Relaxed structures: Ba3ZnO4

One point defect at a time was put into Ba3ZnO4: Ba-on-Zn antisite; Ba vacancy; Zn interstitial. The perfect cell has 32 atoms. Its lattice was held, and the atoms relaxed.

Ba3ZnO4 (R-3c), relaxed in r2SCAN:
{"group": "R-3c", "cell": {"a": 7.905, "c": 16.532}, "sites": [["Ba", "18e", 0, 0.4118, 0.25], ["O", "6b", 0, 0, 0], ["O", "18e", 0, 0.2376, 0.75], ["Zn", "6a", 0, 0, 0.25]]}

A neutral Ba-on-Zn antisite in Ba3ZnO4 (R-3c), 32-atom cell, relaxed in r2SCAN:
{"group": "R3", "cell": {"a": 7.905, "c": 33.064}, "sites": [["Ba", "3a", 0, 0, 0.0973], ["Ba", "9b", 0.0003, 0.5852, 0.624], ["Ba", "9b", 0.0026, 0.4146, 0.8741], ["Ba", "9b", 0.0266, 0.4161, 0.3698], ["Ba", "9b", 0.0843, 0.7492, 0.4599], ["O", "3a", 0, 0, 0.0024], ["O", "3a", 0, 0, 0.2538], ["O", "3a", 0, 0, 0.5025], ["O", "3a", 0, 0, 0.743], ["O", "9b", 0.0771, 0.3923, 0.7972], ["O", "9b", 0.0997, 0.6737, 0.5448], ["O", "9b", 0.1018, 0.4265, 0.2922], ["O", "9b", 0.1023, 0.6805, 0.0438], ["Zn", "3a", 0, 0, 0.3778], ["Zn", "3a", 0, 0, 0.6218], ["Zn", "3a", 0, 0, 0.8771]]}

A neutral Ba-on-Zn antisite in Ba3ZnO4 (R-3c), 32-atom cell, relaxed in PBEsol:
{"group": "R3", "cell": {"a": 7.823, "c": 32.737}, "sites": [["Ba", "3a", 0, 0, 0.0975], ["Ba", "9b", 0.0024, 0.4143, 0.874], ["Ba", "9b", 0.0252, 0.416, 0.3698], ["Ba", "9b", 0.0814, 0.748, 0.9572], ["Ba", "9b", 0.0842, 0.7492, 0.4596], ["O", "3a", 0, 0, 0.0025], ["O", "3a", 0, 0, 0.2539], ["O", "3a", 0, 0, 0.502], ["O", "3a", 0, 0, 0.7431], ["O", "9b", 0.078, 0.3913, 0.7975], ["O", "9b", 0.098, 0.6748, 0.5448], ["O", "9b", 0.0999, 0.424, 0.2923], ["O", "9b", 0.1002, 0.6807, 0.0439], ["Zn", "3a", 0, 0, 0.3777], ["Zn", "3a", 0, 0, 0.622], ["Zn", "3a", 0, 0, 0.8771]]}

A neutral Ba vacancy in Ba3ZnO4 (R-3c), 32-atom cell, spin-polarized, relaxed in r2SCAN:
31
Lattice="3.9523 6.8456 0 3.9523 -6.8456 0 3.9523 2.2819 -11.0212" pbc="T T T"
O 4.019 2.453 -10.783
Ba 5.482 0.432 -9.801
Ba 9.543 1.662 -9.752
O 9.752 4.517 -9.727
Ba 8.617 -2.249 -9.612
O 6.965 2.874 -9.642
Zn 7.874 4.511 -9.618
O 6.961 6.117 -9.337
O 7.848 -0.047 -8.349
Ba 6.208 -1.777 -6.958
O 5.976 -4.564 -6.888
Zn 3.91 2.282 -6.888
Ba 7.127 2.282 -6.888
O 4.884 3.895 -6.936
O 4.884 0.669 -6.841
Ba 6.208 6.341 -6.819
O 3.896 -2.235 -5.427
O 6.961 -1.553 -4.439
Ba 4.665 -0.033 -4.164
Zn 7.874 0.053 -4.159
O 6.965 1.689 -4.134
Ba 5.591 -3.944 -4.024
Ba 5.482 4.131 -3.975
O 5.8 6.892 -4.05
O 4.019 2.111 -2.993
O 4.868 -4.027 -1.406
O 2.326 -2.282 -1.378
Zn 4.247 -2.282 -1.378
Ba 2.366 0.488 -1.372
Ba 6.318 1.794 -1.383
O 4.868 -0.537 -1.35

A neutral Ba vacancy in Ba3ZnO4 (R-3c), 32-atom cell, spin-polarized, relaxed in PBEsol:
31
Lattice="3.9113 6.7746 0 3.9113 -6.7746 0 3.9113 2.2582 -10.9123" pbc="T T T"
O 3.958 2.414 -10.653
Ba 5.41 0.467 -9.709
Ba 9.478 1.652 -9.658
O 6.891 2.85 -9.56
O 9.668 4.488 -9.627
Ba 8.53 -2.23 -9.518
Zn 7.796 4.479 -9.52
O 6.892 6.085 -9.25
O 7.768 -0.008 -8.215
Ba 6.145 -1.748 -6.895
O 4.843 3.869 -6.872
O 5.908 -4.516 -6.82
O 4.843 0.647 -6.768
Zn 3.877 2.258 -6.82
Ba 7.077 2.258 -6.82
Ba 6.145 6.264 -6.746
O 7.768 4.524 -5.425
O 6.892 -1.568 -4.391
Ba 4.619 -0.028 -4.122
Zn 7.796 0.037 -4.121
O 6.891 1.666 -4.08
Ba 5.566 -3.911 -3.983
O 5.757 6.803 -4.014
Ba 5.41 4.049 -3.931
O 3.958 2.103 -2.987
O 4.795 -4 -1.393
O 2.291 -2.258 -1.364
Zn 4.198 -2.258 -1.364
Ba 2.325 0.499 -1.363
Ba 6.237 1.759 -1.365
O 4.795 -0.516 -1.335

A neutral Zn interstitial in Ba3ZnO4 (R-3c), 32-atom cell, relaxed in r2SCAN:
{"group": "R3", "cell": {"a": 7.905, "c": 33.064}, "sites": [["Ba", "9b", 0.0038, 0.3991, 0.3816], ["Ba", "9b", 0.0043, 0.5931, 0.1274], ["Ba", "9b", 0.0301, 0.7472, 0.9626], ["Ba", "9b", 0.0798, 0.338, 0.2101], ["O", "3a", 0, 0, 0.004], ["O", "3a", 0, 0, 0.24], ["O", "3a", 0, 0, 0.5038], ["O", "3a", 0, 0, 0.7551], ["O", "9b", 0.0932, 0.6727, 0.0496], ["O", "9b", 0.0983, 0.4269, 0.7963], ["O", "9b", 0.1003, 0.6731, 0.5476], ["O", "9b", 0.1047, 0.4208, 0.2946], ["Zn", "3a", 0, 0, 0.13], ["Zn", "3a", 0, 0, 0.2949], ["Zn", "3a", 0, 0, 0.3667], ["Zn", "3a", 0, 0, 0.628], ["Zn", "3a", 0, 0, 0.8774]]}

A neutral Zn interstitial in Ba3ZnO4 (R-3c), 32-atom cell, relaxed in PBEsol:
{"group": "R3", "cell": {"a": 7.823, "c": 32.737}, "sites": [["Ba", "9b", 0.0039, 0.3993, 0.3817], ["Ba", "9b", 0.0042, 0.5932, 0.1275], ["Ba", "9b", 0.0297, 0.7475, 0.9628], ["Ba", "9b", 0.0797, 0.3384, 0.2101], ["O", "3a", 0, 0, 0.0045], ["O", "3a", 0, 0, 0.2388], ["O", "3a", 0, 0, 0.5035], ["O", "3a", 0, 0, 0.7552], ["O", "9b", 0.091, 0.6729, 0.0494], ["O", "9b", 0.0959, 0.4248, 0.7963], ["O", "9b", 0.098, 0.673, 0.5477], ["O", "9b", 0.103, 0.4179, 0.2948], ["Zn", "3a", 0, 0, 0.1301], ["Zn", "3a", 0, 0, 0.2944], ["Zn", "3a", 0, 0, 0.3667], ["Zn", "3a", 0, 0, 0.6281], ["Zn", "3a", 0, 0, 0.8775]]}
